Relaxed crystal structures

Tl3ScBr6 (R-3), relaxed in r2SCAN+rVV10:
{"group": "R-3", "cell": {"a": 8.293, "c": 17.244}, "sites": [["Tl", "3a", 0, 0, 0], ["Tl", "6c", 0, 0, 0.2604], ["Sc", "3b", 0, 0, 0.5], ["Br", "18f", 0.037, 0.2769, 0.5883]]}

CsTlBr3 (Fm-3m), relaxed in r2SCAN:
{"group": "Fm-3m", "cell": {"a": 11.692}, "sites": [["Cs", "8c", 0.25, 0.25, 0.25], ["Tl", "4a", 0, 0, 0], ["Tl", "4b", 0.5, 0.5, 0.5], ["Br", "24e", 0.2371, 0, 0]]}

Cs3Li2Tl3Br12 (P-4m2), relaxed in r2SCAN+rVV10:
{"group": "P-4m2", "cell": {"a": 7.677, "c": 10.843}, "sites": [["Tl", "1a", 0, 0, 0], ["Cs", "1b", 0.5, 0.5, 0], ["Cs", "1c", 0.5, 0.5, 0.5], ["Cs", "1d", 0, 0, 0.5], ["Tl", "2g", 0, 0.5, 0.2477], ["Li", "2g", 0, 0.5, 0.7489], ["Br", "2g", 0, 0.5, 0.5012], ["Br", "2g", 0, 0.5, 0.996], ["Br", "8l", 0.2494, 0.2446, 0.2454]]}

TlBeBr4 (P-3), relaxed in r2SCAN+rVV10:
{"group": "P-3", "cell": {"a": 6.42, "c": 9.343}, "sites": [["Tl", "1a", 0, 0, 0], ["Tl", "1b", 0, 0, 0.5], ["Be", "2d", "1/3", "2/3", 0.2553], ["Br", "2d", "1/3", "2/3", 0.4803], ["Br", "6g", 0.343, 0.3441, 0.1806]]}

TlMgAlBr7 (P-3), relaxed in r2SCAN+rVV10:
{"group": "P-3", "cell": {"a": 6.594, "c": 16.085}, "sites": [["Tl", "1a", 0, 0, 0], ["Tl", "1b", 0, 0, 0.5], ["Mg", "2c", 0, 0, 0.195], ["Al", "2d", "1/3", "2/3", 0.3524], ["Br", "2d", "1/3", "2/3", 0.4957], ["Br", "6g", 0.3275, 0.3261, 0.312], ["Br", "6g", 0.3271, 0.0028, 0.1099]]}

Li2TlMgBr6 (P-1), relaxed in r2SCAN+rVV10:
{"group": "P-1", "cell": {"a": 8.587, "b": 8.441, "c": 8.651, "alpha": 105.62, "beta": 106.74, "gamma": 106.35}, "sites": [["Tl", "1a", 0, 0, 0], ["Tl", "1h", 0.5, 0.5, 0.5], ["Mg", "2i", 0.7707, 0.5931, 0.2065], ["Li", "2i", 0.4084, 0.7911, 0.2145], ["Li", "2i", 0.7901, 0.2249, 0.418], ["Br", "2i", 0.7296, 0.2622, 0.1069], ["Br", "2i", 0.0929, 0.7308, 0.2477], ["Br", "2i", 0.2576, 0.1006, 0.7363], ["Br", "2i", 0.3921, 0.4624, 0.1487], ["Br", "2i", 0.467, 0.1598, 0.401], ["Br", "2i", 0.1532, 0.3846, 0.4646]]}

TlZnBr4 (P-3), relaxed in r2SCAN+rVV10:
{"group": "P-3", "cell": {"a": 6.618, "c": 9.502}, "sites": [["Tl", "1a", 0, 0, 0], ["Tl", "1b", 0, 0, 0.5], ["Zn", "2d", "1/3", "2/3", 0.256], ["Br", "2d", "1/3", "2/3", 0.5012], ["Br", "6g", 0.3422, 0.3223, 0.1757]]}

Tl3Be2Br11 (P321), relaxed in r2SCAN+rVV10:
{"group": "P321", "cell": {"a": 6.463, "c": 12.753}, "sites": [["Tl", "1b", 0, 0, 0.5], ["Tl", "2c", 0, 0, 0.1373], ["Be", "2d", "1/3", "2/3", 0.3215], ["Br", "2d", "1/3", "2/3", 0.4861], ["Br", "3e", 0.3331, 0, 0], ["Br", "6g", 0.3459, 0.3475, 0.2657]]}

TlYBeBr7 (P-3), relaxed in r2SCAN+rVV10:
{"group": "P-3", "cell": {"a": 6.549, "c": 16.264}, "sites": [["Tl", "1a", 0, 0, 0], ["Tl", "1b", 0, 0, 0.5], ["Y", "2c", 0, 0, 0.2145], ["Be", "2d", "1/3", "2/3", 0.3623], ["Br", "2d", "1/3", "2/3", 0.4908], ["Br", "6g", 0.3429, 0.3518, 0.3149], ["Br", "6g", 0.3321, 0.0009, 0.106]]}

Tl3Be2Br11 (R32), relaxed in r2SCAN+rVV10:
{"group": "R32", "cell": {"a": 6.507, "c": 37.417}, "sites": [["Tl", "3a", 0, 0, 0], ["Tl", "6c", 0, 0, 0.1241], ["Be", "6c", 0, 0, 0.3938], ["Br", "6c", 0, 0, 0.3376], ["Br", "9e", 0.3115, 0, 0.5], ["Br", "18f", 0.3371, 0.3431, 0.0787]]}

Tl3Be2Br11 (C2), relaxed in r2SCAN+rVV10:
{"group": "C2", "cell": {"a": 11.393, "b": 6.696, "c": 12.824, "beta": 93.87}, "sites": [["Tl", "2b", 0, 0.91, 0.5], ["Tl", "4c", 0.3666, 0.9488, 0.3062], ["Be", "4c", 0.171, 0.1281, 0.0503], ["Br", "4c", 0.3281, 0.0064, 0.5015], ["Br", "4c", 0.1724, 0.1416, 0.221], ["Br", "4c", 0.0349, 0.6579, 0.2461], ["Br", "4c", 0.8564, 0.0786, 0.2663], ["Br", "2a", 0, 0.2717, 0], ["Br", "4c", 0.1804, 0.8063, 0.0047]]}
